Relaxed structures from a DFT study of H2 adsorbed on Mo(110) precovered with 12.5 CO per nm²

They can include metastable forms and reference structures, such as a clean host or a free molecule. Learned potentials proposed many of the starting structures, and made any amorphous part.

A slab (C14H2Mo64O14), relaxed in rev-vdW-DF2 with the first 32 atoms held:
94
Lattice="10.9074 0 0 -3.6358 10.2836 0 0 0 25" pbc="T T F"
Mo 0 0 6
Mo 2.727 0 6
Mo 5.454 0 6
Mo 8.181 0 6
Mo -0.909 2.571 6
Mo 1.818 2.571 6
Mo 4.545 2.571 6
Mo 7.272 2.571 6
Mo -1.818 5.142 6
Mo 0.909 5.142 6
Mo 3.636 5.142 6
Mo 6.363 5.142 6
Mo -2.727 7.713 6
Mo 0 7.713 6
Mo 2.727 7.713 6
Mo 5.454 7.713 6
Mo 0.909 1.285 8.226
Mo 3.636 1.285 8.226
Mo 6.363 1.285 8.226
Mo 9.089 1.285 8.226
Mo 0 3.856 8.226
Mo 2.727 3.856 8.226
Mo 5.454 3.856 8.226
Mo 8.181 3.856 8.226
Mo -0.909 6.427 8.226
Mo 1.818 6.427 8.226
Mo 4.545 6.427 8.226
Mo 7.272 6.427 8.226
Mo -1.818 8.998 8.226
Mo 0.909 8.998 8.226
Mo 3.636 8.998 8.226
Mo 6.363 8.998 8.226
Mo 2.713 0.019 10.437
Mo 8.167 0.019 10.437
Mo -2.713 7.695 10.437
Mo 2.741 7.694 10.437
Mo -0.91 2.588 10.473
Mo 1.829 2.562 10.457
Mo 4.543 2.588 10.473
Mo 7.283 2.562 10.457
Mo 0.911 5.125 10.473
Mo 6.364 5.125 10.473
Mo 3.625 5.152 10.457
Mo 9.079 5.152 10.457
Mo 0.016 7.728 10.454
Mo 5.469 7.728 10.454
Mo 1.803 10.269 10.454
Mo 7.256 10.269 10.454
Mo 0 3.857 12.631
Mo 5.454 3.857 12.631
Mo -1.817 8.999 12.621
Mo 0.909 8.999 12.611
Mo 3.636 8.999 12.621
Mo 6.363 8.999 12.611
Mo 0.922 1.321 12.68
Mo 3.644 1.258 12.708
Mo 6.376 1.321 12.679
Mo 9.097 1.258 12.708
Mo -0.921 6.394 12.679
Mo 4.533 6.394 12.679
Mo 1.811 6.456 12.708
Mo 7.265 6.456 12.709
Mo 2.727 3.857 12.777
Mo 8.181 3.857 12.777
C 4.3 0.446 14.446
C 9.754 0.446 14.446
C 3.848 3.217 14.398
C 9.3 3.218 14.4
C 1.607 4.502 14.397
C 7.063 4.501 14.399
C 1.16 7.272 14.446
C 6.613 7.272 14.446
C 6.905 1.55 14.639
C 1.452 1.552 14.639
C -1.448 6.169 14.64
C 4.006 6.167 14.641
C -1.815 9.002 14.678
C 3.639 9.001 14.678
O 4.183 3.12 15.515
O 9.629 3.121 15.518
O 1.273 4.599 15.515
O 6.734 4.598 15.518
O 4.482 0.16 15.562
O 9.937 0.16 15.562
O 0.978 7.56 15.562
O 6.431 7.559 15.562
O 1.602 1.671 15.778
O 7.056 1.669 15.778
O 3.856 6.05 15.779
O -1.598 6.052 15.779
O -1.814 9.004 15.828
O 3.641 9.002 15.828
H 2.337 3.827 18.229
H 3.086 3.864 18.23

A slab (C14H2Mo64O14), relaxed in rev-vdW-DF2 with the first 32 atoms held:
94
Lattice="10.9074 0 0 -3.6358 10.2836 0 0 0 25" pbc="T T F"
Mo 0 0 6
Mo 2.727 0 6
Mo 5.454 0 6
Mo 8.181 0 6
Mo -0.909 2.571 6
Mo 1.818 2.571 6
Mo 4.545 2.571 6
Mo 7.272 2.571 6
Mo -1.818 5.142 6
Mo 0.909 5.142 6
Mo 3.636 5.142 6
Mo 6.363 5.142 6
Mo -2.727 7.713 6
Mo 0 7.713 6
Mo 2.727 7.713 6
Mo 5.454 7.713 6
Mo 0.909 1.285 8.226
Mo 3.636 1.285 8.226
Mo 6.363 1.285 8.226
Mo 9.089 1.285 8.226
Mo 0 3.856 8.226
Mo 2.727 3.856 8.226
Mo 5.454 3.856 8.226
Mo 8.181 3.856 8.226
Mo -0.909 6.427 8.226
Mo 1.818 6.427 8.226
Mo 4.545 6.427 8.226
Mo 7.272 6.427 8.226
Mo -1.818 8.998 8.226
Mo 0.909 8.998 8.226
Mo 3.636 8.998 8.226
Mo 6.363 8.998 8.226
Mo 1.799 2.588 10.441
Mo 7.287 2.552 10.446
Mo -1.816 5.134 10.448
Mo 3.615 5.152 10.443
Mo -2.723 7.709 10.446
Mo 0.006 7.708 10.447
Mo 5.458 7.709 10.437
Mo -3.633 10.279 10.439
Mo 1.842 10.273 10.449
Mo 4.549 10.277 10.448
Mo 2.743 0.015 10.464
Mo -0.908 2.569 10.459
Mo 4.532 2.58 10.476
Mo 0.914 5.136 10.466
Mo 6.352 5.123 10.461
Mo 2.727 7.71 10.46
Mo 3.621 1.285 12.586
Mo 6.375 1.271 12.63
Mo 5.443 3.852 12.592
Mo 0.912 1.285 12.679
Mo 9.106 1.267 12.687
Mo -0.021 3.845 12.71
Mo 8.159 3.842 12.692
Mo -0.909 6.424 12.685
Mo 1.817 6.441 12.71
Mo 4.538 6.414 12.679
Mo 7.263 6.417 12.685
Mo -1.815 8.997 12.685
Mo 0.916 9.021 12.693
Mo 3.659 8.973 12.688
Mo 6.364 8.992 12.683
Mo 2.719 3.853 12.769
H 5.916 2.063 14.314
C 3.776 3.1 14.341
C 7.122 4.332 14.371
C 0.137 9.853 14.37
H 5.985 1.271 14.516
C 8.441 1.874 14.505
C -0.909 4.33 14.48
C 1.813 4.467 14.507
C -1.677 6.954 14.486
C 6.502 7.003 14.474
C 1.053 7.103 14.481
C 2.872 9.377 14.519
C -2.599 9.514 14.484
C 5.574 9.565 14.469
C 0.49 1.865 14.586
C 3.842 6.567 14.59
O 4.117 2.848 15.435
O 6.746 4.383 15.478
O -0.039 10.204 15.472
O 8.246 1.998 15.644
O -1.123 4.418 15.621
O -1.821 7.048 15.636
O 6.376 7.118 15.624
O 0.897 7.271 15.623
O -2.747 9.591 15.634
O 5.433 9.67 15.619
O 0.398 2.011 15.73
O 1.655 4.577 15.654
O 3.673 6.584 15.734
O 2.697 9.484 15.664

A slab (C14H2Mo64O14), relaxed in rev-vdW-DF2 with the first 32 atoms held:
94
Lattice="10.9074 0 0 -3.6358 10.2836 0 0 0 25" pbc="T T F"
Mo 0 0 6
Mo 2.727 0 6
Mo 5.454 0 6
Mo 8.181 0 6
Mo -0.909 2.571 6
Mo 1.818 2.571 6
Mo 4.545 2.571 6
Mo 7.272 2.571 6
Mo -1.818 5.142 6
Mo 0.909 5.142 6
Mo 3.636 5.142 6
Mo 6.363 5.142 6
Mo -2.727 7.713 6
Mo 0 7.713 6
Mo 2.727 7.713 6
Mo 5.454 7.713 6
Mo 0.909 1.285 8.226
Mo 3.636 1.285 8.226
Mo 6.363 1.285 8.226
Mo 9.089 1.285 8.226
Mo 0 3.856 8.226
Mo 2.727 3.856 8.226
Mo 5.454 3.856 8.226
Mo 8.181 3.856 8.226
Mo -0.909 6.427 8.226
Mo 1.818 6.427 8.226
Mo 4.545 6.427 8.226
Mo 7.272 6.427 8.226
Mo -1.818 8.998 8.226
Mo 0.909 8.998 8.226
Mo 3.636 8.998 8.226
Mo 6.363 8.998 8.226
Mo -1.804 5.123 10.437
Mo 3.65 5.123 10.437
Mo -0.014 7.731 10.437
Mo 5.44 7.731 10.437
Mo -0.001 0.017 10.473
Mo 5.452 0.017 10.473
Mo 1.82 2.554 10.473
Mo 4.534 2.58 10.457
Mo 7.273 2.554 10.473
Mo 9.988 2.58 10.457
Mo 0.924 5.157 10.454
Mo 6.378 5.157 10.454
Mo 2.711 7.697 10.454
Mo 8.165 7.697 10.454
Mo -0.898 10.274 10.457
Mo 4.556 10.274 10.457
Mo 0.909 1.285 12.631
Mo 6.363 1.285 12.631
Mo -0.909 6.427 12.621
Mo 1.818 6.427 12.611
Mo 4.545 6.427 12.622
Mo 7.272 6.427 12.611
Mo -0.012 3.822 12.679
Mo 5.442 3.822 12.679
Mo 2.72 3.884 12.708
Mo 8.173 3.884 12.708
Mo -1.806 9.033 12.679
Mo 0.916 8.97 12.709
Mo 3.648 9.033 12.679
Mo 6.37 8.97 12.708
Mo 3.636 1.285 12.777
Mo 9.089 1.285 12.777
C 4.754 0.644 14.399
C 10.208 0.643 14.399
C 2.517 1.926 14.398
C 7.971 1.926 14.399
C 2.063 4.7 14.444
C 7.52 4.698 14.447
C 1.571 8.157 14.447
C 7.024 8.156 14.446
C -0.539 3.593 14.64
C 4.916 3.592 14.639
C -1.277 9.259 14.64
C 4.178 9.258 14.639
C -0.908 6.427 14.678
C 4.545 6.424 14.679
O 5.083 0.547 15.518
O 10.537 0.546 15.518
O 2.185 2.023 15.516
O 7.642 2.023 15.518
O 1.879 4.991 15.558
O 7.338 4.985 15.562
O 1.753 7.87 15.562
O 7.206 7.868 15.561
O -0.689 3.475 15.779
O 4.767 3.473 15.778
O -0.907 6.426 15.828
O 4.544 6.423 15.828
O -1.126 9.378 15.779
O 4.329 9.376 15.778
H 2.332 3.635 18.278
H 3.066 3.527 18.388

A slab (C14H2Mo64O14), relaxed in rev-vdW-DF2 with the first 32 atoms held:
94
Lattice="10.9074 0 0 -3.6358 10.2836 0 0 0 25" pbc="T T F"
Mo 0 0 6
Mo 2.727 0 6
Mo 5.454 0 6
Mo 8.181 0 6
Mo -0.909 2.571 6
Mo 1.818 2.571 6
Mo 4.545 2.571 6
Mo 7.272 2.571 6
Mo -1.818 5.142 6
Mo 0.909 5.142 6
Mo 3.636 5.142 6
Mo 6.363 5.142 6
Mo -2.727 7.713 6
Mo 0 7.713 6
Mo 2.727 7.713 6
Mo 5.454 7.713 6
Mo 0.909 1.285 8.226
Mo 3.636 1.285 8.226
Mo 6.363 1.285 8.226
Mo 9.089 1.285 8.226
Mo 0 3.856 8.226
Mo 2.727 3.856 8.226
Mo 5.454 3.856 8.226
Mo 8.181 3.856 8.226
Mo -0.909 6.427 8.226
Mo 1.818 6.427 8.226
Mo 4.545 6.427 8.226
Mo 7.272 6.427 8.226
Mo -1.818 8.998 8.226
Mo 0.909 8.998 8.226
Mo 3.636 8.998 8.226
Mo 6.363 8.998 8.226
Mo -0.917 2.592 10.439
Mo 7.269 2.57 10.446
Mo -0.892 10.262 10.441
Mo 1.82 10.281 10.423
Mo 4.539 10.278 10.447
Mo 0.018 0.022 10.456
Mo 1.809 2.555 10.452
Mo 4.546 2.574 10.45
Mo -1.809 5.134 10.454
Mo 3.649 5.131 10.452
Mo 0.907 5.157 10.474
Mo 6.359 5.158 10.469
Mo -0.017 7.717 10.461
Mo 2.724 7.692 10.474
Mo 5.441 7.726 10.453
Mo 8.178 7.696 10.473
Mo 0.923 1.278 12.612
Mo 3.632 1.289 12.634
Mo 9.11 1.286 12.637
Mo 1.811 6.42 12.626
Mo 7.272 6.433 12.632
Mo 6.362 1.313 12.658
Mo 0.006 3.829 12.705
Mo 2.734 3.88 12.678
Mo 5.445 3.857 12.73
Mo 8.184 3.9 12.667
Mo -1.818 9.03 12.706
Mo 0.901 8.965 12.688
Mo 3.616 9.006 12.698
Mo 6.338 8.965 12.681
Mo -0.916 6.42 12.776
Mo 4.536 6.424 12.764
H 7.617 1.585 14.001
H 6.723 1.367 14.375
C 0.727 3.024 14.421
C 0.198 5.748 14.393
C 5.696 5.844 14.386
C 3.42 6.909 14.422
C -2.029 6.991 14.419
C -2.352 9.812 14.495
C 9.51 1.084 14.623
C 5.953 3.23 14.601
C 3.261 4.047 14.644
C 8.741 3.962 14.635
C 5.886 8.646 14.646
C 0.366 8.659 14.636
C 3.009 9.569 14.559
C 3.81 1.203 14.682
O 0.922 2.728 15.533
O 0.508 5.642 15.517
O 6.002 5.791 15.516
O 3.091 6.972 15.541
O -2.344 7.089 15.54
O -2.482 10.066 15.622
O 6.078 3.092 15.747
O 2.884 9.738 15.702
O 9.573 1.078 15.775
O 3.855 1.181 15.832
O 8.912 4.021 15.776
O 3.389 4.154 15.786
O 0.218 8.517 15.773
O 5.754 8.515 15.785

A slab (C14H2Mo64O14), relaxed in rev-vdW-DF2 with the first 32 atoms held:
94
Lattice="10.9074 0 0 -3.6358 10.2836 0 0 0 22.5" pbc="T T F"
Mo 0 0 6
Mo 2.727 0 6
Mo 5.454 0 6
Mo 8.181 0 6
Mo -0.909 2.571 6
Mo 1.818 2.571 6
Mo 4.545 2.571 6
Mo 7.272 2.571 6
Mo -1.818 5.142 6
Mo 0.909 5.142 6
Mo 3.636 5.142 6
Mo 6.363 5.142 6
Mo -2.727 7.713 6
Mo 0 7.713 6
Mo 2.727 7.713 6
Mo 5.454 7.713 6
Mo 0.909 1.285 8.226
Mo 3.636 1.285 8.226
Mo 6.363 1.285 8.226
Mo 9.089 1.285 8.226
Mo 0 3.856 8.226
Mo 2.727 3.856 8.226
Mo 5.454 3.856 8.226
Mo 8.181 3.856 8.226
Mo -0.909 6.427 8.226
Mo 1.818 6.427 8.226
Mo 4.545 6.427 8.226
Mo 7.272 6.427 8.226
Mo -1.818 8.998 8.226
Mo 0.909 8.998 8.226
Mo 3.636 8.998 8.226
Mo 6.363 8.998 8.226
Mo 2.724 0.001 10.445
Mo 5.462 0.018 10.406
Mo 4.552 2.574 10.438
Mo 3.649 5.131 10.445
Mo 8.168 7.718 10.447
Mo 4.55 10.277 10.449
Mo -0.903 2.565 10.453
Mo 1.821 2.563 10.451
Mo 7.285 2.579 10.452
Mo 0.928 5.143 10.457
Mo 6.368 5.145 10.454
Mo -1.804 5.163 10.468
Mo -0.022 7.718 10.456
Mo 2.719 7.692 10.462
Mo 5.455 7.709 10.453
Mo -3.631 10.275 10.461
Mo -0.926 6.434 12.634
Mo 1.791 6.414 12.598
Mo 3.626 1.248 12.675
Mo 0.921 1.265 12.697
Mo 6.34 1.271 12.68
Mo 9.094 1.279 12.687
Mo 2.729 3.846 12.674
Mo 5.433 3.845 12.687
Mo 0.011 3.861 12.679
Mo 8.175 3.861 12.698
Mo 4.517 6.421 12.676
Mo 7.258 6.419 12.708
Mo 0.86 8.938 12.654
Mo -1.826 8.958 12.708
Mo 3.603 8.996 12.676
Mo 6.356 8.986 12.692
C 0.315 7.895 14.304
C 5.565 1.917 14.448
C 1.853 4.338 14.444
C -0.842 4.432 14.426
C 4.57 4.444 14.433
C 3.555 7.011 14.367
C 2.692 9.609 14.403
C 0.16 1.742 14.521
C 8.318 1.877 14.468
C 7.334 4.439 14.458
C 6.443 6.988 14.488
C 5.586 9.575 14.481
C 2.908 1.42 14.575
C -2.397 9.265 14.644
O 0.225 7.438 15.385
H -2.144 6.77 15.527
O 3.215 7.072 15.482
O 2.45 9.694 15.541
O 5.439 2.048 15.597
O 8.163 1.986 15.615
O 1.693 4.54 15.579
O 7.156 4.51 15.606
O -1.001 4.579 15.569
O 4.42 4.579 15.58
O 6.18 7.081 15.617
O 5.396 9.683 15.623
O 2.756 1.476 15.721
O 0.003 1.863 15.665
O -2.55 9.373 15.783
H -2.196 6.754 16.273
